Relaxed structures from a DFT study of these cases:
- RuO4 adsorbed on a full inhibitor layer of ethanethiol (bound by EtSH → C2H5S* + ½ H2; 6.1 per nm²) on bare Cu(111)
- the reaction [C2H4S]H* + RuO4 → [C2H4S]ORuO2(OH)* at a full inhibitor layer of ethanethiol (bound by EtSH → C2H5S* + ½ H2; 6.1 per nm²) on bare Cu(111)
- RuO4 adsorbed on a full inhibitor layer of ethanethiol (bound by EtSH → C2H5S* + ½ H2; 6.1 per nm²), less one molecule per cell, on bare Cu(111)
- the reaction RuO4 → RuO3* + O* at a full inhibitor layer of ethanethiol (bound by EtSH → C2H5S* + ½ H2; 6.1 per nm²), less one molecule per cell, on bare Cu(111)

They can include metastable forms and reference structures, such as a clean host or a free molecule. Learned potentials proposed many of the starting structures, and made any amorphous part.

A slab (C18Cu108H45O4RuS9), relaxed in r2SCAN+rVV10 with the first 54 atoms held:
185
Lattice="13.0813 0 0 -6.5407 11.3288 0 0 0 27.5" pbc="T T F"
Cu 2.907 0 6
Cu 7.267 0 6
Cu 11.628 0 6
Cu 0.727 1.259 6
Cu 5.087 1.259 6
Cu 9.448 1.259 6
Cu -1.454 2.518 6
Cu 2.907 2.518 6
Cu 7.267 2.518 6
Cu 0.727 3.776 6
Cu 5.087 3.776 6
Cu 9.448 3.776 6
Cu -1.454 5.035 6
Cu 2.907 5.035 6
Cu 7.267 5.035 6
Cu -3.634 6.294 6
Cu 0.727 6.294 6
Cu 5.087 6.294 6
Cu -1.454 7.553 6
Cu 2.907 7.553 6
Cu 7.267 7.553 6
Cu -3.634 8.811 6
Cu 0.727 8.811 6
Cu 5.087 8.811 6
Cu -5.814 10.07 6
Cu -1.453 10.07 6
Cu 2.907 10.07 6
Cu 1.454 0 8.055
Cu 5.814 0 8.055
Cu 10.174 0 8.055
Cu -0.727 1.259 8.055
Cu 3.634 1.259 8.055
Cu 7.994 1.259 8.055
Cu 1.454 2.518 8.055
Cu 5.814 2.518 8.055
Cu 10.174 2.518 8.055
Cu -0.727 3.776 8.055
Cu 3.634 3.776 8.055
Cu 7.994 3.776 8.055
Cu -2.907 5.035 8.055
Cu 1.454 5.035 8.055
Cu 5.814 5.035 8.055
Cu -0.727 6.294 8.055
Cu 3.634 6.294 8.055
Cu 7.994 6.294 8.055
Cu -2.907 7.553 8.055
Cu 1.454 7.553 8.055
Cu 5.814 7.553 8.055
Cu -5.087 8.811 8.055
Cu -0.727 8.811 8.055
Cu 3.634 8.811 8.055
Cu -2.907 10.07 8.055
Cu 1.454 10.07 8.055
Cu 5.814 10.07 8.055
Cu 6.524 1.232 10.125
Cu 2.179 1.25 10.126
Cu 10.9 1.26 10.117
Cu -0.003 2.515 10.086
Cu 4.36 2.514 10.092
Cu 8.715 2.515 10.073
Cu 6.537 3.741 10.088
Cu -2.175 3.77 10.121
Cu 2.183 3.769 10.096
Cu -0.006 5.04 10.106
Cu 4.352 5.026 10.128
Cu 8.695 5.013 10.126
Cu -2.193 6.295 10.074
Cu 2.18 6.298 10.097
Cu 6.536 6.295 10.096
Cu 0.01 7.548 10.122
Cu 4.361 7.546 10.119
Cu 8.715 7.522 10.091
Cu -2.203 8.796 10.129
Cu 2.172 8.816 10.115
Cu 6.534 8.805 10.133
Cu -4.364 10.07 10.092
Cu -0.011 10.068 10.08
Cu 4.359 10.064 10.111
Cu -2.182 11.295 10.094
Cu 2.195 11.31 10.138
Cu 6.54 11.316 10.102
Cu 5.082 1.216 12.134
Cu 0.768 1.285 12.131
Cu 9.449 1.284 12.141
Cu 7.231 2.435 12.135
Cu 2.912 2.604 12.139
Cu 5.103 3.717 12.141
Cu 0.717 3.767 12.101
Cu 7.221 4.997 12.133
Cu -1.444 5.065 12.133
Cu 9.393 6.229 12.145
Cu -1.448 7.547 12.132
Cu 2.892 7.581 12.135
Cu -3.659 8.778 12.139
Cu -3.612 11.273 12.149
Cu 5.084 11.327 12.135
Cu -1.445 2.594 12.173
Cu 9.464 3.761 12.15
Cu 2.93 5.077 12.151
Cu 0.732 6.378 12.176
Cu 5.081 6.368 12.16
Cu 7.285 7.487 12.151
Cu 0.729 8.848 12.155
Cu 5.152 8.846 12.176
Cu -1.489 10.007 12.168
Cu 2.931 10.109 12.238
Cu -5.791 10.152 12.153
Cu 0.759 11.307 12.153
S -0.632 1.386 13.899
S 3.588 1.368 13.881
S 1.47 5.115 13.894
S 5.638 5.107 13.922
S -2.293 6.241 13.92
S 7.863 8.852 13.901
S 8.51 2.74 13.951
S 3.811 8.869 13.98
S -0.122 10.071 13.981
H 8.732 0.532 14.847
H 7.914 5.252 14.765
H -2.951 8.939 14.782
H 5.546 2.279 14.944
H -0.389 7.843 14.866
H 10.544 4.123 15.015
H 10.212 1.489 15.059
H 4.433 10.902 15.146
C 9.127 1.497 15.164
H 0.804 2.81 15.176
H -0.9 4.783 15.219
C 6.941 5.504 15.19
H 2.566 6.776 15.189
H 1.229 8.492 15.183
C 0.163 8.716 15.218
C 4.741 1.639 15.309
C -1.966 5.017 15.273
H 6.884 6.584 15.318
C -3.936 8.904 15.25
H 1.157 1.096 15.443
C 0.362 1.837 15.398
H 3.315 5.2 15.427
C 2.361 5.726 15.396
H 5.149 0.651 15.533
C 4.312 9.934 15.634
H -3.886 11.004 15.674
H 4.481 7.441 15.757
H -4.059 7.951 15.763
H 2.243 10.265 16.084
H 3.596 3.226 16.221
O 5.506 9.602 16.174
C -4.17 10.078 16.173
H 6.707 3.677 16.297
C 4.009 2.252 16.484
C 6.659 4.75 16.467
H -5.214 10.145 16.478
C 8.707 1.86 16.574
H -1.3 2.561 16.588
C -2.371 5.593 16.614
H 0.603 6.082 16.606
C -0.298 9.158 16.592
H -1.378 9.313 16.61
C 3.126 9.852 16.561
H 7.631 1.743 16.713
C -0.481 1.841 16.654
C 1.55 5.541 16.657
H 9.64 5.803 16.655
O 4.64 7.105 16.66
H 3.195 1.612 16.828
H 8.969 2.893 16.811
H 1.33 4.488 16.848
H -1.841 6.525 16.826
H 12.185 0.852 16.857
H 5.676 5.01 16.858
H 2.921 8.824 16.863
H 0.182 10.088 16.902
H -3.562 9.963 17.075
H 7.404 5.018 17.221
H 9.214 1.212 17.291
H 4.703 2.395 17.317
H -0.05 8.393 17.334
H -2.132 4.883 17.412
H 0.143 2.12 17.508
H 2.125 5.929 17.503
H 3.351 10.423 17.466
O 7.363 7.685 17.551
Ru 5.774 8.3 17.591
O 5.067 8.925 18.997

A slab (C18Cu108H45O4RuS9, net moment 1 μB), relaxed in r2SCAN+rVV10 with the first 54 atoms held:
185
Lattice="13.0813 0 0 -6.5407 11.3288 0 0 0 27.5" pbc="T T F"
Cu 2.907 0 6
Cu 7.267 0 6
Cu 11.628 0 6
Cu 0.727 1.259 6
Cu 5.087 1.259 6
Cu 9.448 1.259 6
Cu -1.454 2.518 6
Cu 2.907 2.518 6
Cu 7.267 2.518 6
Cu 0.727 3.776 6
Cu 5.087 3.776 6
Cu 9.448 3.776 6
Cu -1.454 5.035 6
Cu 2.907 5.035 6
Cu 7.267 5.035 6
Cu -3.634 6.294 6
Cu 0.727 6.294 6
Cu 5.087 6.294 6
Cu -1.454 7.553 6
Cu 2.907 7.553 6
Cu 7.267 7.553 6
Cu -3.634 8.811 6
Cu 0.727 8.811 6
Cu 5.087 8.811 6
Cu -5.814 10.07 6
Cu -1.453 10.07 6
Cu 2.907 10.07 6
Cu 1.454 0 8.055
Cu 5.814 0 8.055
Cu 10.174 0 8.055
Cu -0.727 1.259 8.055
Cu 3.634 1.259 8.055
Cu 7.994 1.259 8.055
Cu 1.454 2.518 8.055
Cu 5.814 2.518 8.055
Cu 10.174 2.518 8.055
Cu -0.727 3.776 8.055
Cu 3.634 3.776 8.055
Cu 7.994 3.776 8.055
Cu -2.907 5.035 8.055
Cu 1.454 5.035 8.055
Cu 5.814 5.035 8.055
Cu -0.727 6.294 8.055
Cu 3.634 6.294 8.055
Cu 7.994 6.294 8.055
Cu -2.907 7.553 8.055
Cu 1.454 7.553 8.055
Cu 5.814 7.553 8.055
Cu -5.087 8.811 8.055
Cu -0.727 8.811 8.055
Cu 3.634 8.811 8.055
Cu -2.907 10.07 8.055
Cu 1.454 10.07 8.055
Cu 5.814 10.07 8.055
Cu 6.518 1.238 10.123
Cu 2.175 1.251 10.129
Cu 10.901 1.255 10.123
Cu -0.003 2.512 10.092
Cu 4.357 2.518 10.093
Cu 8.712 2.52 10.073
Cu 6.536 3.745 10.087
Cu -2.169 3.762 10.126
Cu 2.181 3.769 10.094
Cu -0.005 5.037 10.106
Cu 4.353 5.031 10.133
Cu 8.7 5.013 10.128
Cu -2.189 6.291 10.075
Cu 2.182 6.305 10.105
Cu 6.536 6.301 10.104
Cu 0.012 7.548 10.125
Cu 4.362 7.54 10.112
Cu 8.719 7.517 10.096
Cu -2.205 8.793 10.128
Cu 2.171 8.815 10.103
Cu 6.541 8.802 10.126
Cu -4.361 10.068 10.094
Cu -0.009 10.07 10.082
Cu 4.36 10.065 10.096
Cu -2.182 11.297 10.093
Cu 2.187 11.321 10.12
Cu 6.543 11.31 10.112
Cu 5.068 1.221 12.134
Cu 0.761 1.273 12.147
Cu 9.448 1.291 12.136
Cu 7.219 2.451 12.137
Cu 2.906 2.603 12.139
Cu 5.101 3.723 12.145
Cu 0.717 3.768 12.105
Cu 7.233 4.999 12.128
Cu -1.444 5.056 12.138
Cu 2.93 5.07 12.144
Cu -1.445 7.547 12.134
Cu -3.666 8.772 12.148
Cu 5.161 8.837 12.147
Cu -3.615 11.268 12.146
Cu 0.738 11.321 12.149
Cu 5.085 11.311 12.142
Cu -1.439 2.579 12.195
Cu 9.464 3.761 12.154
Cu 9.401 6.225 12.151
Cu 0.728 6.369 12.177
Cu 5.089 6.366 12.178
Cu 7.297 7.494 12.168
Cu 2.891 7.573 12.154
Cu 0.728 8.852 12.153
Cu -1.498 10.001 12.161
Cu -5.781 10.131 12.166
Cu 2.909 10.145 12.178
S 3.696 8.854 13.82
S -0.62 1.378 13.939
S 3.563 1.357 13.881
S 8.572 2.576 13.941
S 1.509 5.144 13.907
S 5.693 5.078 13.926
S -2.275 6.258 13.921
S 7.774 8.846 13.965
S -0.13 10.104 13.969
H 7.992 5.071 14.727
H -2.97 8.99 14.674
H 8.735 0.382 14.914
H 5.542 2.226 14.94
H -0.184 7.859 14.859
H 10.562 4.148 15.031
H 10.239 1.32 15.065
H 0.857 2.852 15.118
C 9.156 1.35 15.195
H -0.877 4.803 15.215
C 7.044 5.378 15.173
H 2.644 6.829 15.158
H 1.36 8.668 15.18
C 0.275 8.785 15.21
C -3.92 8.911 15.207
C 4.717 1.615 15.31
C -1.941 5.042 15.279
H 7.054 6.458 15.314
C 0.389 1.907 15.402
H 3.387 5.256 15.401
C 2.434 5.783 15.38
H 5.097 0.619 15.548
H 1.165 1.151 15.5
H 4.455 10.886 15.573
H -3.964 7.944 15.707
H -3.945 11.006 15.665
H 4.75 7.569 15.751
H 3.607 3.242 16.193
C -4.114 10.057 16.174
H 6.732 3.549 16.255
C 4.479 10.094 16.325
C 6.739 4.621 16.442
C 3.997 2.263 16.473
H -1.273 2.724 16.532
H 2.376 10.105 16.546
C 8.774 1.769 16.599
C -2.328 5.629 16.621
H 0.697 6.15 16.62
O 4.897 7.093 16.59
H -1.328 9.218 16.591
C -0.238 9.186 16.578
O 5.615 9.641 16.564
H -5.114 10.06 16.604
C -0.443 2.027 16.66
C 1.645 5.609 16.657
H 9.686 5.853 16.674
H 3.168 1.646 16.825
H 7.7 1.675 16.768
H 9.058 2.804 16.796
H 5.774 4.922 16.847
H -1.785 6.555 16.822
H 1.427 4.558 16.858
H 0.13 10.171 16.876
H 12.237 1.063 16.972
H -3.398 9.969 16.997
C 3.253 9.754 17.08
H 7.505 4.838 17.191
H 9.287 1.14 17.33
H 4.692 2.403 17.305
H 0.091 8.463 17.33
H 3.195 8.683 17.279
H -2.089 4.921 17.42
H 0.184 2.398 17.477
H 2.235 5.999 17.492
Ru 6.105 8.057 17.712
O 7.681 7.446 17.8
H 3.308 10.249 18.056
O 5.271 8.662 19.092

A slab (C16Cu108H40O4RuS8), relaxed in r2SCAN+rVV10 with the first 54 atoms held:
177
Lattice="13.0813 0 0 -6.5407 11.3288 0 0 0 25" pbc="T T F"
Cu 2.907 0 6
Cu 7.267 0 6
Cu 11.628 0 6
Cu 0.727 1.259 6
Cu 5.087 1.259 6
Cu 9.448 1.259 6
Cu -1.454 2.518 6
Cu 2.907 2.518 6
Cu 7.267 2.518 6
Cu 0.727 3.776 6
Cu 5.087 3.776 6
Cu 9.448 3.776 6
Cu -1.454 5.035 6
Cu 2.907 5.035 6
Cu 7.267 5.035 6
Cu -3.634 6.294 6
Cu 0.727 6.294 6
Cu 5.087 6.294 6
Cu -1.454 7.553 6
Cu 2.907 7.553 6
Cu 7.267 7.553 6
Cu -3.634 8.811 6
Cu 0.727 8.811 6
Cu 5.087 8.811 6
Cu -5.814 10.07 6
Cu -1.453 10.07 6
Cu 2.907 10.07 6
Cu 1.454 0 8.056
Cu 5.814 0 8.056
Cu 10.174 0 8.056
Cu -0.727 1.259 8.056
Cu 3.634 1.259 8.056
Cu 7.994 1.259 8.056
Cu 1.454 2.518 8.056
Cu 5.814 2.518 8.056
Cu 10.174 2.518 8.056
Cu -0.727 3.776 8.056
Cu 3.634 3.776 8.056
Cu 7.994 3.776 8.056
Cu -2.907 5.035 8.056
Cu 1.454 5.035 8.056
Cu 5.814 5.035 8.056
Cu -0.727 6.294 8.056
Cu 3.634 6.294 8.056
Cu 7.994 6.294 8.056
Cu -2.907 7.553 8.056
Cu 1.454 7.553 8.056
Cu 5.814 7.553 8.056
Cu -5.087 8.811 8.056
Cu -0.727 8.811 8.056
Cu 3.634 8.811 8.056
Cu -2.907 10.07 8.056
Cu 1.454 10.07 8.056
Cu 5.814 10.07 8.056
Cu 2.172 1.241 10.12
Cu 6.522 1.251 10.131
Cu 10.879 1.272 10.122
Cu -0.013 2.511 10.127
Cu 4.363 2.515 10.089
Cu 8.711 2.53 10.087
Cu 2.182 3.749 10.093
Cu 10.912 3.742 10.112
Cu 6.541 3.761 10.095
Cu 0.001 5.025 10.107
Cu 4.345 5.024 10.124
Cu 8.708 5.03 10.137
Cu -2.185 6.288 10.135
Cu 2.184 6.294 10.092
Cu 6.534 6.288 10.084
Cu -0.008 7.528 10.092
Cu 4.357 7.536 10.097
Cu 8.723 7.523 10.112
Cu -2.197 8.796 10.12
Cu 2.164 8.799 10.122
Cu 6.523 8.804 10.119
Cu -4.366 10.062 10.112
Cu -0.005 10.075 10.091
Cu 4.349 10.07 10.08
Cu -2.181 11.294 10.104
Cu 2.177 11.315 10.09
Cu 6.535 11.31 10.1
Cu 5.072 1.237 12.148
Cu 0.784 1.257 12.14
Cu 9.412 1.269 12.124
Cu 2.946 2.553 12.144
Cu 7.273 2.562 12.145
Cu 0.764 3.707 12.133
Cu 5.1 3.713 12.138
Cu 9.443 3.761 12.137
Cu -1.392 5.01 12.112
Cu 2.915 5.032 12.141
Cu 5.08 6.348 12.137
Cu 0.743 6.35 12.135
Cu 7.231 7.505 12.111
Cu -3.609 8.785 12.141
Cu 0.712 8.805 12.113
Cu 5.063 8.838 12.14
Cu 2.881 10.107 12.146
Cu 5.01 11.324 12.095
Cu 7.258 5.035 12.158
Cu 9.443 6.272 12.221
Cu -1.431 7.496 12.178
Cu 2.904 7.514 12.16
Cu -1.42 10.078 12.168
Cu 7.222 10.129 12.158
Cu -3.606 11.255 12.159
Cu 0.716 11.277 12.154
Cu 11.654 2.452 12.315
O -2.236 3.956 13.568
S -5.102 8.871 13.827
S 7.915 1.227 13.912
S 1.353 5.044 13.877
S 5.668 5.018 13.889
S 3.566 8.817 13.933
S -0.46 0.975 13.974
S 3.385 1.268 13.955
S -1.245 8.798 14.009
O 9.492 6.091 14.116
H 0.869 9.618 14.856
H 5.347 2.157 15.043
H 0.748 7.848 14.962
H 9.73 0.149 15.059
H 5.305 0.39 15.109
Ru -2.538 4.995 15.122
H 3.205 5.922 15.117
H 5.432 7.894 15.139
C 0.22 8.787 15.139
C 4.71 1.295 15.249
H 9.833 1.922 15.176
H -0.567 3.067 15.178
H 7.392 3.975 15.182
H 3.122 4.159 15.219
H 7.541 5.735 15.204
H 5.432 9.669 15.186
H -3.507 9.948 15.232
C 9.17 1.063 15.268
H 1.011 2.271 15.317
C 6.842 4.906 15.316
C 2.538 5.078 15.301
C 4.812 8.777 15.307
C -0.069 2.118 15.38
C -4.495 9.537 15.44
O -1.176 5.884 15.629
H -5.178 10.353 15.687
O 9.613 4.09 16.23
H -3.773 7.651 16.179
C -4.447 8.45 16.491
C 8.466 1.032 16.608
C 4.085 1.36 16.628
C 6.095 4.941 16.632
C 1.811 5.194 16.623
C 4.102 8.744 16.645
C -0.255 8.899 16.574
H 7.769 0.192 16.671
H 11.515 1.36 16.745
C -0.488 1.517 16.704
H 3.475 2.259 16.747
H 5.388 4.113 16.716
H 1.223 6.111 16.677
H 3.468 7.86 16.738
H 7.647 8.017 16.667
H -0.81 9.826 16.738
H 3.447 0.495 16.816
H 7.918 1.96 16.78
H 1.124 4.361 16.778
H 5.54 5.874 16.755
H -0.898 8.057 16.832
H 3.472 9.626 16.78
H 0.008 0.561 16.885
H 0.607 8.897 17.249
H 9.201 0.928 17.412
H 4.871 1.379 17.389
H 6.817 4.86 17.449
H 2.543 5.196 17.437
H -4.083 8.866 17.435
H -0.221 2.198 17.518
H 4.837 8.725 17.456

A slab (C16Cu108H40O4RuS8), relaxed in r2SCAN+rVV10 with the first 54 atoms held:
177
Lattice="13.0813 0 0 -6.5407 11.3288 0 0 0 25" pbc="T T F"
Cu 2.907 0 6
Cu 7.267 0 6
Cu 11.628 0 6
Cu 0.727 1.259 6
Cu 5.087 1.259 6
Cu 9.448 1.259 6
Cu -1.454 2.518 6
Cu 2.907 2.518 6
Cu 7.267 2.518 6
Cu 0.727 3.776 6
Cu 5.087 3.776 6
Cu 9.448 3.776 6
Cu -1.454 5.035 6
Cu 2.907 5.035 6
Cu 7.267 5.035 6
Cu -3.634 6.294 6
Cu 0.727 6.294 6
Cu 5.087 6.294 6
Cu -1.454 7.553 6
Cu 2.907 7.553 6
Cu 7.267 7.553 6
Cu -3.634 8.811 6
Cu 0.727 8.811 6
Cu 5.087 8.811 6
Cu -5.814 10.07 6
Cu -1.453 10.07 6
Cu 2.907 10.07 6
Cu 1.454 0 8.056
Cu 5.814 0 8.056
Cu 10.174 0 8.056
Cu -0.727 1.259 8.056
Cu 3.634 1.259 8.056
Cu 7.994 1.259 8.056
Cu 1.454 2.518 8.056
Cu 5.814 2.518 8.056
Cu 10.174 2.518 8.056
Cu -0.727 3.776 8.056
Cu 3.634 3.776 8.056
Cu 7.994 3.776 8.056
Cu -2.907 5.035 8.056
Cu 1.454 5.035 8.056
Cu 5.814 5.035 8.056
Cu -0.727 6.294 8.056
Cu 3.634 6.294 8.056
Cu 7.994 6.294 8.056
Cu -2.907 7.553 8.056
Cu 1.454 7.553 8.056
Cu 5.814 7.553 8.056
Cu -5.087 8.811 8.056
Cu -0.727 8.811 8.056
Cu 3.634 8.811 8.056
Cu -2.907 10.07 8.056
Cu 1.454 10.07 8.056
Cu 5.814 10.07 8.056
Cu 6.533 1.248 10.108
Cu 2.172 1.252 10.117
Cu 10.875 1.265 10.12
Cu -0.019 2.51 10.108
Cu 4.36 2.534 10.102
Cu 8.714 2.529 10.084
Cu 2.187 3.747 10.108
Cu 10.907 3.737 10.107
Cu 6.541 3.758 10.092
Cu 0 5.028 10.097
Cu 4.352 5.03 10.117
Cu 8.712 5.032 10.126
Cu -2.187 6.28 10.115
Cu 2.182 6.286 10.102
Cu 6.542 6.3 10.086
Cu -0.006 7.531 10.094
Cu 4.363 7.528 10.102
Cu 8.73 7.53 10.101
Cu -2.195 8.8 10.124
Cu 2.161 8.79 10.128
Cu 6.531 8.808 10.127
Cu -4.359 10.08 10.11
Cu -0.001 10.068 10.09
Cu 4.352 10.064 10.076
Cu -2.184 11.306 10.094
Cu 2.176 11.307 10.088
Cu 6.534 11.313 10.101
Cu 0.772 1.283 12.124
Cu 5.093 1.268 12.096
Cu 9.394 1.264 12.119
Cu 7.279 2.561 12.148
Cu 0.734 3.716 12.101
Cu 9.433 3.767 12.137
Cu -1.406 4.997 12.097
Cu 2.956 5.016 12.142
Cu 7.26 5.03 12.126
Cu 0.716 6.333 12.146
Cu -1.473 7.475 12.139
Cu 2.912 7.489 12.149
Cu 7.272 7.501 12.124
Cu -3.637 8.818 12.139
Cu 0.712 8.8 12.139
Cu 5.078 8.824 12.138
Cu -1.455 10.125 12.141
Cu 2.878 10.105 12.13
Cu 0.715 11.283 12.146
Cu 4.998 11.311 12.097
Cu 2.958 2.537 12.198
Cu 5.129 3.739 12.166
Cu 5.125 6.33 12.154
Cu 9.443 6.275 12.207
Cu -5.835 10.155 12.153
Cu -3.597 11.313 12.179
Cu 11.631 2.45 12.31
O -2.242 3.957 13.57
S 1.472 5.086 13.837
S -0.515 0.97 13.93
S 7.837 1.243 13.935
S -0.832 8.831 13.872
S 3.535 8.828 13.899
S 7.893 8.831 13.852
S 5.403 5.043 13.99
S 3.095 1.24 14.063
O -3.408 6.21 14.096
H 5.241 0.407 14.809
H 5.154 2.17 14.923
H 7.436 4.077 14.864
H 7.496 5.845 14.907
H 9.788 0.302 14.991
H 9.812 2.08 15.001
C 4.612 1.243 15.121
H 0.307 2.87 15.129
Ru -2.453 5.039 15.112
C 6.872 4.975 15.118
H 5.407 9.676 15.139
C 9.2 1.2 15.191
H 2.968 6.347 15.204
H 5.3 7.909 15.237
H -3.313 8.259 15.207
H 1.055 8.261 15.233
H -3.648 10.014 15.225
H 0.804 10.01 15.153
C 4.731 8.838 15.317
C -4.084 9.018 15.325
C 0.31 9.05 15.315
C -0.373 2.067 15.413
C 2.148 5.673 15.457
H -1.36 2.492 15.598
O -1 5.781 15.607
H 3.354 3.921 15.774
H 1.326 6.22 15.918
O 9.615 4.238 16.228
C 2.604 4.509 16.305
H 1.105 0.834 16.386
C 4.227 1.125 16.584
C 8.613 1.221 16.587
C 0.126 1.267 16.597
H 1.768 3.86 16.568
C 6.406 4.941 16.559
C -4.87 8.848 16.607
C -0.458 8.991 16.617
C 3.996 8.958 16.636
H 8.025 2.126 16.746
H 7.761 7.855 16.663
H -0.947 8.023 16.734
H 7.422 9.596 16.696
H -1.213 9.777 16.668
H 3.415 9.881 16.684
H 3.686 0.197 16.782
H 7.979 0.35 16.769
H 12.515 0.458 16.846
H 5.788 4.062 16.758
H 5.817 5.828 16.809
H 3.315 8.12 16.795
H 3.594 1.954 16.901
H 5.131 1.129 17.202
H 3.051 4.883 17.231
H 7.281 4.904 17.212
H 9.423 1.221 17.323
H 0.214 1.917 17.473
H -4.196 8.96 17.462
H 4.719 8.968 17.457
H 0.234 9.131 17.454

A slab (C16Cu108H40S8), relaxed in r2SCAN+rVV10 with the first 54 atoms held:
172
Lattice="13.0813 0 0 -6.5407 11.3288 0 0 0 25" pbc="T T F"
Cu 2.907 0 6
Cu 7.267 0 6
Cu 11.628 0 6
Cu 0.727 1.259 6
Cu 5.087 1.259 6
Cu 9.448 1.259 6
Cu -1.454 2.518 6
Cu 2.907 2.518 6
Cu 7.267 2.518 6
Cu 0.727 3.776 6
Cu 5.087 3.776 6
Cu 9.448 3.776 6
Cu -1.454 5.035 6
Cu 2.907 5.035 6
Cu 7.267 5.035 6
Cu -3.634 6.294 6
Cu 0.727 6.294 6
Cu 5.087 6.294 6
Cu -1.454 7.553 6
Cu 2.907 7.553 6
Cu 7.267 7.553 6
Cu -3.634 8.811 6
Cu 0.727 8.811 6
Cu 5.087 8.811 6
Cu -5.814 10.07 6
Cu -1.453 10.07 6
Cu 2.907 10.07 6
Cu 1.454 0 8.056
Cu 5.814 0 8.056
Cu 10.174 0 8.056
Cu -0.727 1.259 8.056
Cu 3.634 1.259 8.056
Cu 7.994 1.259 8.056
Cu 1.454 2.518 8.056
Cu 5.814 2.518 8.056
Cu 10.174 2.518 8.056
Cu -0.727 3.776 8.056
Cu 3.634 3.776 8.056
Cu 7.994 3.776 8.056
Cu -2.907 5.035 8.056
Cu 1.454 5.035 8.056
Cu 5.814 5.035 8.056
Cu -0.727 6.294 8.056
Cu 3.634 6.294 8.056
Cu 7.994 6.294 8.056
Cu -2.907 7.553 8.056
Cu 1.454 7.553 8.056
Cu 5.814 7.553 8.056
Cu -5.087 8.811 8.056
Cu -0.727 8.811 8.056
Cu 3.634 8.811 8.056
Cu -2.907 10.07 8.056
Cu 1.454 10.07 8.056
Cu 5.814 10.07 8.056
Cu 2.17 1.247 10.123
Cu 6.513 1.256 10.109
Cu 10.91 1.252 10.123
Cu 0.004 2.52 10.117
Cu 4.355 2.519 10.093
Cu 8.711 2.517 10.088
Cu 2.166 3.756 10.1
Cu 6.54 3.752 10.129
Cu 10.899 3.753 10.116
Cu -0.001 5.025 10.099
Cu 4.362 5.022 10.112
Cu 8.692 5.008 10.128
Cu -2.177 6.293 10.069
Cu 2.169 6.311 10.108
Cu 6.536 6.278 10.084
Cu 0.012 7.533 10.116
Cu 4.351 7.533 10.089
Cu 8.719 7.543 10.082
Cu -2.209 8.812 10.111
Cu 2.163 8.81 10.127
Cu 6.52 8.81 10.121
Cu -4.373 10.061 10.124
Cu -0.01 10.058 10.081
Cu 4.358 10.072 10.092
Cu -2.184 11.3 10.093
Cu 2.196 11.315 10.107
Cu 6.554 11.299 10.113
Cu 0.737 1.245 12.143
Cu 5.066 1.229 12.135
Cu 9.469 1.27 12.126
Cu 2.897 2.592 12.137
Cu -1.489 5.073 12.099
Cu 2.916 5.052 12.075
Cu 5.095 6.342 12.14
Cu 9.449 6.274 12.102
Cu -1.477 7.52 12.093
Cu 7.269 7.527 12.083
Cu 5.065 8.794 12.128
Cu -3.639 11.269 12.126
Cu 0.726 11.318 12.07
Cu 5.106 11.259 12.136
Cu 7.23 2.455 12.177
Cu -1.443 2.612 12.181
Cu 5.086 3.724 12.163
Cu 0.743 3.786 12.19
Cu 9.467 3.804 12.18
Cu 7.285 5.036 12.199
Cu 0.721 6.314 12.204
Cu 2.918 7.513 12.168
Cu -3.628 8.746 12.194
Cu 0.723 8.795 12.164
Cu -1.478 10.048 12.158
Cu 2.924 10.124 12.17
Cu 7.25 10.005 12.251
S 12.307 1.249 13.88
S 3.525 1.336 13.88
S 5.724 5.023 13.931
S 8.63 2.348 13.954
S 3.159 8.806 14
S -0.305 9.591 14.012
S 0.688 5.041 14.075
S -4.577 9.462 14.112
H -1.785 7.752 14.575
H 7.155 7.522 14.657
H 2.794 5.97 14.828
H 8.194 0.16 14.897
H 2.814 4.198 14.868
H 5.288 9.546 14.897
H 8.863 7.274 15.031
H 5.088 7.783 15.011
H 5.321 2.392 15.071
C 2.221 5.084 15.111
C 8.035 7.983 15.109
C -0.987 8.275 15.113
H 5.424 0.618 15.155
H 9.864 0.692 15.163
C 8.817 0.997 15.216
H 0.906 2.311 15.198
C 4.593 8.744 15.161
H 1.001 0.541 15.325
C 4.756 1.477 15.256
H -0.176 7.565 15.283
C 0.327 1.399 15.356
H 7.132 3.807 15.43
C 6.703 4.808 15.488
H 7.526 5.52 15.458
H -2.306 9.599 16.181
C -1.497 8.897 16.396
C 7.78 8.394 16.547
C -0.499 1.453 16.624
C 4.037 1.49 16.59
C 8.44 1.495 16.596
H 7.386 1.776 16.642
H -1.178 2.308 16.614
C 1.834 5.119 16.578
C 4.059 8.886 16.576
H 7.004 9.159 16.599
H 11.989 0.545 16.75
H 3.45 0.579 16.724
H 3.358 2.342 16.667
H 4.999 4.271 16.704
C 5.817 4.994 16.702
H 5.379 5.994 16.731
H 3.543 9.84 16.702
H 1.24 6.007 16.804
H 3.347 8.089 16.802
H 9.04 2.361 16.884
H 1.243 4.242 16.852
H -0.701 9.437 16.913
H -4.398 8.803 17.002
H 7.456 7.534 17.142
H -1.878 8.121 17.067
H 2.73 5.14 17.206
H 8.608 0.704 17.333
H 4.873 8.835 17.303
H 4.761 1.554 17.407
H 0.161 1.549 17.492
H 6.401 4.85 17.616
